Relaxed structures: Fm-3m Xe(111) on Pbca HfO2(010)

5 cells of Xe(111) on 3 of HfO2(010), with [1-21] along [10-1]; the film is strained by +1.1% and −4.0% in the plane and +0.9% along its normal. The learned potential PET-MAD placed the film on the substrate, for up to three pairs of terminations. DFT then relaxed up to 6 Å on each side of the interface, with the rest of the substrate held and the rest of the film rigid, and the same atoms of each slab alone.

The interface (Hf48O96Xe30), relaxed in r2SCAN+rVV10:
174
Lattice="5.037 5.2138 0 -10.074 5.2138 0 0 0 53.76" pbc="T T F"
O -2.98 3.417 6.814
O 2.057 3.417 6.814
O -5.501 4.408 6.816
O -0.464 4.408 6.816
O -2.98 8.63 6.814
O -5.501 9.621 6.816
Hf -1.346 2.945 7.822
Hf -8.902 4.876 7.821
Hf -3.865 4.876 7.821
Hf 1.172 4.876 7.821
Hf -6.383 8.159 7.822
Hf -1.346 8.159 7.822
O -0.033 1.41 8.63
O -7.588 6.411 8.629
O -2.551 6.411 8.629
O 2.486 6.411 8.629
O -5.07 6.624 8.63
O -0.033 6.624 8.63
O -7.517 3.921 9.242
O -4.999 3.901 9.242
O -2.48 3.921 9.242
O 0.038 3.9 9.242
O 2.557 3.92 9.242
O -4.999 9.114 9.242
Hf -3.766 2.375 10.077
Hf 1.271 2.375 10.077
Hf -6.284 5.445 10.077
Hf -1.247 5.445 10.077
Hf 3.79 5.445 10.077
Hf -3.766 7.589 10.077
O 0.634 0.657 11.02
O -1.885 1.951 11.021
O -4.403 5.871 11.02
O 0.634 5.871 11.02
O -6.922 7.165 11.021
O -1.885 7.165 11.021
O -4.382 3.249 11.836
O 0.655 3.249 11.836
O -6.901 4.573 11.835
O -1.864 4.573 11.835
O 3.173 4.573 11.835
O -4.382 8.463 11.836
Hf -1.23 2.79 12.777
Hf -8.786 5.031 12.777
Hf -3.749 5.031 12.777
Hf 1.288 5.031 12.777
Hf -6.267 8.004 12.777
Hf -1.23 8.004 12.777
O -0.012 1.242 13.691
O -2.531 1.365 13.691
O -5.049 6.456 13.691
O -0.012 6.456 13.691
O -7.568 6.579 13.691
O -2.531 6.578 13.691
O -2.506 3.849 14.159
O 2.531 3.849 14.159
O -5.025 3.972 14.159
O 0.012 3.972 14.159
O -2.506 9.063 14.159
O -5.025 9.185 14.159
Hf -3.807 2.424 15.073
Hf 1.23 2.424 15.073
Hf -6.325 5.397 15.073
Hf -1.288 5.397 15.073
Hf 3.749 5.397 15.073
Hf -3.807 7.638 15.073
O -0.662 1.962 16.007
O -8.218 5.859 16.007
O -3.181 5.859 16.007
O 1.856 5.859 16.007
O -5.699 7.176 16.007
O -0.662 7.176 16.007
O -3.181 3.252 16.826
O 1.856 3.252 16.826
O -5.699 4.569 16.826
O -0.662 4.569 16.826
O 4.375 4.569 16.826
O -3.181 8.466 16.826
Hf -1.288 2.79 17.76
Hf -8.844 5.031 17.76
Hf -3.807 5.031 17.76
Hf 1.23 5.031 17.76
Hf -6.325 8.004 17.76
Hf -1.288 8.004 17.76
O 0.012 1.365 18.674
O -7.543 6.456 18.674
O -2.506 6.456 18.674
O 2.531 6.456 18.674
O -5.025 6.579 18.674
O 0.012 6.578 18.674
O -5.049 3.849 19.143
O -0.012 3.849 19.143
O -7.568 3.972 19.143
O -2.531 3.972 19.143
O 2.506 3.972 19.143
O -5.049 9.063 19.143
Hf -3.749 2.424 20.057
Hf 1.288 2.424 20.057
Hf -6.267 5.397 20.057
Hf -1.23 5.397 20.057
Hf 3.807 5.397 20.057
Hf -3.749 7.638 20.057
O -1.853 1.968 20.992
O -9.408 5.851 20.989
O -4.371 5.851 20.99
O 0.664 5.854 20.993
O -6.891 7.181 20.989
O -1.852 7.183 20.992
O -4.396 3.26 21.812
O 0.644 3.262 21.81
O -6.91 4.561 21.815
O -1.877 4.558 21.812
O 3.163 4.56 21.809
O -4.393 8.474 21.81
Hf -8.8 4.99 22.749
Hf -6.283 8.045 22.748
Hf -1.242 2.83 22.756
Hf -3.763 4.982 22.754
Hf 1.276 4.992 22.755
Hf -1.24 8.046 22.755
O -2.473 1.314 23.588
O 0.048 1.291 23.584
O -7.516 6.529 23.586
O -4.997 6.501 23.579
O -2.477 6.529 23.584
O 0.044 6.512 23.596
O -2.546 3.801 24.195
O 2.492 3.795 24.18
O -5.063 4.016 24.201
O -0.026 4.024 24.186
O -2.546 9.016 24.198
O -5.061 9.229 24.183
Hf -3.841 2.261 25.038
Hf 1.18 2.283 25.022
Hf -6.376 5.549 25.003
Hf -1.335 5.547 25.006
Hf 3.711 5.536 25.011
Hf -3.856 7.485 25.004
O -0.509 1.843 25.966
O 2.037 5.95 25.971
O -8.035 6.013 25.997
O -2.993 6.012 25.995
O -5.519 7.035 25.979
O -0.464 7.008 26.011
Xe -5.041 9.765 28.29
Xe -2.989 3.087 28.365
Xe 1.079 3.715 28.358
Xe -6.071 5.756 29.093
Xe -1.887 6.955 29.16
Xe 2.633 5.6 32.118
Xe -8.48 6.665 32.372
Xe -1.367 4.523 32.483
Xe -4.403 7.721 32.472
Xe -5.361 3.512 32.564
Xe -0.684 2.207 35.994
Xe -7.736 4.293 35.994
Xe -3.706 5.335 35.994
Xe 0.324 6.378 35.994
Xe -6.728 8.464 35.994
Xe -3.034 2.902 39.559
Xe 0.995 3.945 39.559
Xe -6.057 6.03 39.559
Xe -2.027 7.073 39.559
Xe -5.049 10.201 39.559
Xe -5.397 3.682 43.197
Xe -1.368 4.724 43.197
Xe 2.662 5.767 43.197
Xe -8.42 6.81 43.197
Xe -4.39 7.853 43.197
Xe -0.706 2.311 46.808
Xe -7.758 4.396 46.808
Xe -3.728 5.439 46.808
Xe 0.301 6.482 46.808
Xe -6.75 8.567 46.808

The strained slab of Fm-3m Xe(111) alone (Xe30), relaxed in r2SCAN+rVV10:
30
Lattice="5.037 5.2138 0 -10.074 5.2138 0 0 0 32" pbc="T T F"
Xe -3.021 2.724 6.979
Xe 1.009 3.765 6.977
Xe -6.046 5.847 6.978
Xe -2.016 6.891 6.979
Xe -5.038 10.02 6.982
Xe -5.38 3.52 10.593
Xe -1.35 4.563 10.598
Xe 2.678 5.606 10.595
Xe -8.4 6.646 10.593
Xe -4.372 7.692 10.597
Xe -0.664 2.244 14.208
Xe -7.715 4.33 14.208
Xe -3.686 5.372 14.208
Xe 0.344 6.415 14.208
Xe -6.708 8.501 14.208
Xe -3.014 2.939 17.773
Xe 1.015 3.982 17.773
Xe -6.036 6.067 17.773
Xe -2.007 7.11 17.773
Xe -5.029 10.238 17.773
Xe -5.377 3.719 21.411
Xe -1.348 4.761 21.411
Xe 2.682 5.804 21.411
Xe -8.399 6.847 21.411
Xe -4.37 7.89 21.411
Xe -0.686 2.348 25.023
Xe -7.738 4.433 25.023
Xe -3.708 5.476 25.023
Xe 0.321 6.519 25.023
Xe -6.73 8.604 25.023
